Relaxed structures: C2/m Ga2O3(100) on Ima2 Sr2In2O5(100)

2 cells of Ga2O3(100) on 1 of Sr2In2O5(100), with [001] along [001]; the film is strained by +0.2% and −0.3% in the plane and +0.2% along its normal. The learned potential PET-MAD placed the film on the substrate, for up to three pairs of terminations. DFT then relaxed up to 6 Å on each side of the interface, with the rest of the substrate held and the rest of the film rigid, and the same atoms of each slab alone.

The interface (32 Ga, 12 In, 78 O and 12 Sr atoms), relaxed in r2SCAN+rVV10:
134
Lattice="5.8194 0 0 0 6.0588 0 0 0 61.44" pbc="T T F"
O 2.901 3.75 6.668
In 2.843 5.621 7.002
O 2.644 0.558 8.686
O 5.486 2.569 8.878
Sr 3.045 2.961 9.062
Sr 0.003 0.275 9.358
O 1.442 4.578 10.689
O 4.338 4.659 10.701
In 5.775 3.071 10.89
In 2.863 0.038 11.033
O 1.397 1.531 11.238
O 4.327 1.492 11.319
Sr 2.935 3.174 12.654
Sr 0.026 5.915 12.654
O 5.522 3.508 13.148
O 2.612 5.58 13.148
In 3.099 0.377 14.92
O 5.189 0.711 14.92
O 2.279 2.318 14.92
In 0.189 2.652 14.92
O 5.522 3.508 16.691
O 2.612 5.58 16.691
Sr 2.935 3.174 17.185
Sr 0.026 5.915 17.185
O 4.338 1.479 18.616
O 1.429 1.55 18.616
In 2.86 0 18.883
In 5.77 3.029 18.883
O 1.429 4.509 19.15
O 4.338 4.579 19.15
Sr 0.026 0.144 20.581
Sr 2.935 2.885 20.581
O 2.612 0.479 21.075
O 5.522 2.551 21.075
In 0.189 3.407 22.846
O 2.279 3.741 22.846
O 5.189 5.347 22.846
In 3.099 5.682 22.846
O 2.612 0.479 24.618
O 5.522 2.551 24.618
Sr 0.033 0.173 25.084
Sr 2.966 2.889 25.138
O 4.401 4.634 26.434
O 1.495 4.438 26.739
In 2.864 6.036 26.732
In 5.75 2.978 26.917
O 4.258 1.488 27.008
O 1.363 1.405 27.131
Sr 5.718 5.773 28.416
Sr 2.897 3.147 28.631
O 5.381 3.436 28.946
O 3.148 5.596 29.082
In 3.177 0.559 30.723
O 2.112 2.216 30.922
O 3.345 0.507 32.795
Ga 1.788 2.349 32.768
O 0.694 0.66 32.871
O 0.54 3.816 32.892
O 3.125 3.809 32.906
Ga 1.853 5.211 33.231
Ga 4.915 0.668 33.821
Ga 4.739 3.736 33.783
O 4.784 2.201 34.806
O 1.932 2.212 34.865
O 4.814 5.232 34.87
O 1.946 5.258 35.066
Ga 1.917 0.764 36
Ga 1.911 3.676 35.985
Ga 4.904 2.212 36.772
Ga 4.932 5.238 36.787
O 0.3 0.715 36.86
O 0.305 3.707 36.865
O 3.513 3.712 36.942
O 3.514 0.717 36.95
O 4.699 2.201 38.767
O 4.699 5.231 38.767
Ga 3.283 0.716 38.937
O 2.071 2.231 38.865
Ga 3.283 3.746 38.937
O 2.071 5.26 38.865
Ga 0.465 2.214 39.753
Ga 0.465 5.243 39.753
O 0.422 0.699 40.797
O 0.422 3.729 40.797
O 3.425 0.705 40.868
O 3.425 3.735 40.868
Ga 3.384 2.22 41.912
Ga 3.384 5.249 41.912
Ga 0.565 0.688 42.728
Ga 0.565 3.717 42.728
O 1.777 2.203 42.802
O 1.777 5.232 42.802
O 4.97 2.231 42.897
O 4.97 5.26 42.897
O 0.341 0.687 44.722
O 0.341 3.716 44.722
O 3.531 0.716 44.819
O 3.531 3.746 44.819
Ga 4.744 2.231 44.892
Ga 4.744 5.261 44.892
Ga 1.925 0.699 45.708
Ga 1.925 3.728 45.708
O 1.883 2.214 46.752
O 4.886 2.22 46.823
O 1.883 5.243 46.752
O 4.886 5.249 46.823
Ga 4.845 0.705 47.867
Ga 4.845 3.735 47.867
Ga 2.025 2.203 48.683
Ga 2.025 5.232 48.683
O 3.238 0.688 48.756
O 3.238 3.717 48.756
O 0.611 0.716 48.852
O 0.611 3.745 48.852
O 1.8 2.22 50.666
O 5.03 2.223 50.74
O 1.8 5.25 50.666
O 5.03 5.252 50.74
Ga 0.409 0.708 50.872
Ga 0.409 3.737 50.872
Ga 3.412 2.222 51.579
Ga 3.412 5.251 51.579
O 3.378 0.707 52.598
O 3.378 3.737 52.598
O 0.515 0.709 52.821
O 0.515 3.738 52.821
Ga 0.504 2.223 53.889
Ga 0.504 5.252 53.889
Ga 3.406 0.706 54.489
Ga 3.406 3.735 54.489
O 4.664 2.221 54.747
O 4.664 5.25 54.747
O 2.154 2.222 54.765
O 2.154 5.251 54.765

The strained slab of C2/m Ga2O3(100) alone (32 Ga and 48 O atoms), relaxed in r2SCAN+rVV10:
80
Lattice="5.8194 0 0 0 6.0588 0 0 0 35.84" pbc="T T F"
O 0.65 0.688 6.995
O 3.164 0.688 6.975
O 0.65 3.717 6.995
O 3.164 3.717 6.975
Ga 1.91 2.202 7.241
Ga 1.91 5.232 7.241
Ga 4.812 0.688 7.852
Ga 4.811 3.717 7.852
O 4.799 2.203 8.917
O 4.799 5.232 8.917
O 1.935 2.202 9.13
O 1.935 5.231 9.13
Ga 1.901 0.687 10.149
Ga 1.901 3.716 10.149
Ga 4.904 2.203 10.867
Ga 4.904 5.232 10.867
O 0.284 0.688 10.985
O 0.284 3.717 10.985
O 3.514 0.69 11.062
O 3.514 3.719 11.062
O 4.702 2.193 12.878
O 4.702 5.222 12.878
Ga 3.286 0.708 13.048
O 2.074 2.222 12.976
Ga 3.286 3.737 13.048
O 2.074 5.251 12.976
Ga 0.468 2.205 13.864
Ga 0.468 5.234 13.864
O 0.425 0.69 14.908
O 0.425 3.72 14.908
O 3.428 0.696 14.979
O 3.428 3.726 14.979
Ga 3.387 2.211 16.023
Ga 3.387 5.24 16.023
Ga 0.568 0.679 16.839
Ga 0.568 3.709 16.839
O 1.78 2.194 16.912
O 1.78 5.223 16.912
O 4.973 2.222 17.008
O 4.973 5.251 17.008
O 0.344 0.678 18.833
O 0.344 3.707 18.833
O 3.534 0.707 18.93
O 3.534 3.737 18.93
Ga 4.747 2.222 19.002
Ga 4.747 5.252 19.002
Ga 1.928 0.69 19.819
Ga 1.928 3.72 19.819
O 1.886 2.205 20.863
O 4.889 2.211 20.933
O 1.886 5.234 20.863
O 4.889 5.24 20.933
Ga 4.848 0.696 21.977
Ga 4.848 3.726 21.977
Ga 2.028 2.194 22.794
Ga 2.028 5.223 22.794
O 3.241 0.679 22.867
O 3.241 3.708 22.867
O 0.614 0.707 22.962
O 0.614 3.737 22.962
O 1.803 2.211 24.777
O 1.803 5.241 24.777
O 5.033 2.214 24.85
O 5.033 5.244 24.85
Ga 0.412 0.699 24.982
Ga 0.412 3.728 24.982
Ga 3.415 2.213 25.689
Ga 3.415 5.242 25.689
O 3.381 0.699 26.709
O 3.381 3.728 26.709
O 0.518 0.7 26.932
O 0.518 3.729 26.932
Ga 0.507 2.214 27.999
Ga 0.507 5.243 27.999
Ga 3.409 0.697 28.6
Ga 3.409 3.727 28.6
O 2.156 2.213 28.876
O 4.667 2.212 28.857
O 2.156 5.242 28.876
O 4.667 5.241 28.857
